Relaxed structures from a DFT study of the fcc Cu(111) / Al2Mo-terminated R-3c Al5Mo(0001) junction

They can include metastable forms and reference structures, such as a clean host or a free molecule. Learned potentials proposed many of the starting structures, and made any amorphous part.

The stack (Al12Cu20Mo3), relaxed in r2SCAN under constraints:
35
Lattice="4.9801 0 0 -2.4901 4.3129 0 0 0 33" pbc="T T F"
Cu 0 1.438 6.5
Cu 2.49 1.438 6.5
Cu -1.245 3.594 6.5
Cu 1.245 3.594 6.5
Cu 1.245 0.719 8.587
Cu 3.735 0.719 8.587
Cu 0 2.875 8.587
Cu 2.49 2.875 8.587
Cu 1.245 2.152 10.642
Cu 3.735 2.154 10.674
Cu -0.003 4.307 10.673
Cu 2.492 4.307 10.673
Cu 0.02 1.439 12.735
Cu 2.469 1.438 12.735
Cu 1.244 3.562 12.735
Cu -1.246 3.584 12.795
Cu 3.736 0.711 14.672
Cu 1.243 0.717 14.93
Cu 0.003 2.866 14.931
Cu 2.482 2.862 14.93
Al 1.237 2.149 17.025
Al -1.254 3.586 16.962
Mo 3.723 0.711 17.167
Al 0.409 0.672 19.227
Al 2.927 2.172 19.228
Al 0.369 3.602 19.228
Al 1.234 2.148 21.318
Mo -1.256 3.586 21.424
Al 3.725 0.71 21.494
Al 1.994 0.71 23.589
Al -0.389 2.209 23.589
Al 2.101 3.523 23.589
Al 3.725 0.71 25.684
Mo 1.235 2.147 25.756
Al -1.255 3.585 25.829

The stack (Al12Cu20Mo3), relaxed in r2SCAN under constraints:
35
Lattice="4.9801 0 0 -2.4901 4.3129 0 0 0 33" pbc="T T F"
Cu 0 1.438 6.5
Cu 2.49 1.438 6.5
Cu -1.245 3.594 6.5
Cu 1.245 3.594 6.5
Cu 1.245 0.719 8.587
Cu 3.735 0.719 8.587
Cu 0 2.875 8.587
Cu 2.49 2.875 8.587
Cu 1.241 2.147 10.659
Cu 3.737 2.147 10.659
Cu -0.001 4.305 10.672
Cu 2.489 4.31 10.658
Cu 2.488 1.445 12.735
Cu -1.265 3.571 12.735
Cu 1.262 3.571 12.734
Cu -0.002 1.425 12.789
Cu -0.001 4.296 14.676
Cu 1.241 2.14 14.929
Cu 3.73 2.145 14.929
Cu 2.486 4.304 14.928
Al -0.011 1.435 17.02
Al 2.479 2.873 16.96
Mo 2.474 0.003 17.165
Al 1.678 1.462 19.228
Al -0.879 2.889 19.227
Al 1.653 4.274 19.227
Al -0.013 1.437 21.32
Mo 2.478 2.876 21.427
Al -0.012 4.312 21.495
Al 3.344 1.498 23.592
Al 0.854 2.812 23.592
Al -1.743 4.312 23.592
Al -0.012 4.312 25.687
Mo -0.012 1.437 25.759
Al 2.478 2.874 25.832

The stack (Al12Cu20Mo3), relaxed in r2SCAN under constraints:
35
Lattice="4.9801 0 0 -2.4901 4.3129 0 0 0 33" pbc="T T F"
Cu 0 1.438 6.5
Cu 2.49 1.438 6.5
Cu -1.245 3.594 6.5
Cu 1.245 3.594 6.5
Cu 1.245 0.719 8.587
Cu 3.735 0.719 8.587
Cu 0 2.875 8.587
Cu 2.49 2.875 8.587
Cu 3.734 2.152 10.641
Cu 1.244 2.155 10.673
Cu 0.002 4.307 10.671
Cu 2.486 4.307 10.672
Cu -0.022 1.439 12.73
Cu 2.509 1.439 12.729
Cu -1.247 3.561 12.729
Cu 1.243 3.585 12.803
Cu 1.244 0.71 14.654
Cu 3.732 0.711 14.937
Cu -0.005 2.864 14.937
Cu 2.486 2.868 14.937
Al 3.724 2.149 16.98
Al 1.234 3.585 17.034
Mo 1.23 0.711 17.13
Al 2.901 0.74 19.231
Al 0.375 2.14 19.231
Al 2.916 3.566 19.232
Al 1.234 0.71 21.415
Mo 3.725 2.148 21.442
Al 1.234 3.588 21.432
Al -0.391 0.775 23.626
Al 2.099 2.089 23.626
Al -0.498 3.589 23.626
Al 1.233 3.589 25.721
Mo 1.233 0.714 25.794
Al 3.723 2.151 25.866

The stack (Al12Cu20Mo3), relaxed in r2SCAN under constraints:
35
Lattice="4.9801 0 0 -2.4901 4.3129 0 0 0 33" pbc="T T F"
Cu 0 1.438 6.5
Cu 2.49 1.438 6.5
Cu -1.245 3.594 6.5
Cu 1.245 3.594 6.5
Cu 1.245 0.719 8.587
Cu 3.735 0.719 8.587
Cu 0 2.875 8.587
Cu 2.49 2.875 8.587
Cu 1.245 2.143 10.676
Cu 3.735 2.147 10.66
Cu -0.002 4.299 10.661
Cu 2.492 4.299 10.661
Cu -0.019 1.404 12.741
Cu 2.509 1.404 12.741
Cu 1.245 3.591 12.742
Cu -1.245 3.57 12.788
Cu 1.245 2.128 14.685
Cu 3.736 2.118 14.934
Cu 0.003 4.286 14.936
Cu 2.487 4.283 14.936
Al 3.737 0.679 17.028
Al -1.243 3.555 16.966
Mo 1.249 2.113 17.173
Al 2.047 0.653 19.232
Al -0.418 2.154 19.231
Al 2.114 3.539 19.231
Al 3.738 0.678 21.321
Mo -1.243 3.553 21.428
Al 1.248 2.116 21.497
Al 0.381 0.616 23.591
Al 2.979 2.116 23.591
Al 0.381 3.615 23.591
Al 1.247 2.116 25.685
Mo 3.737 0.678 25.758
Al -1.243 3.553 25.831

One of the parted halves (Cu20), relaxed in r2SCAN with the first 8 atoms held:
20
Lattice="4.9801 0 0 -2.4901 4.3129 0 0 0 33" pbc="T T F"
Cu 0 1.438 6.5
Cu 2.49 1.438 6.5
Cu -1.245 3.594 6.5
Cu 1.245 3.594 6.5
Cu 1.245 0.719 8.587
Cu 3.735 0.719 8.587
Cu 0 2.875 8.587
Cu 2.49 2.875 8.587
Cu 1.245 2.146 10.666
Cu 3.735 2.146 10.666
Cu 0 4.302 10.666
Cu 2.49 4.303 10.667
Cu 0 1.416 12.747
Cu 2.49 1.416 12.747
Cu -1.245 3.572 12.747
Cu 1.246 3.573 12.747
Cu 1.245 0.7 14.818
Cu 3.736 0.7 14.818
Cu 0.001 2.857 14.817
Cu 2.49 2.857 14.817

One of the parted halves (Al12Mo3), relaxed in r2SCAN with the first 6 atoms held:
15
Lattice="4.9801 0 0 -2.4901 4.3129 0 0 0 33" pbc="T T F"
Al 1.994 0.71 23.589
Al -0.389 2.209 23.589
Al 2.101 3.523 23.589
Al 3.725 0.71 25.684
Mo 1.235 2.147 25.756
Al -1.255 3.585 25.829
Al -1.256 3.574 16.886
Al 1.231 2.152 16.979
Mo 3.723 0.708 17.226
Al 0.417 0.664 19.206
Al 2.926 2.179 19.206
Al 0.358 3.597 19.207
Al 1.233 2.147 21.309
Mo -1.257 3.587 21.427
Al 3.724 0.71 21.494
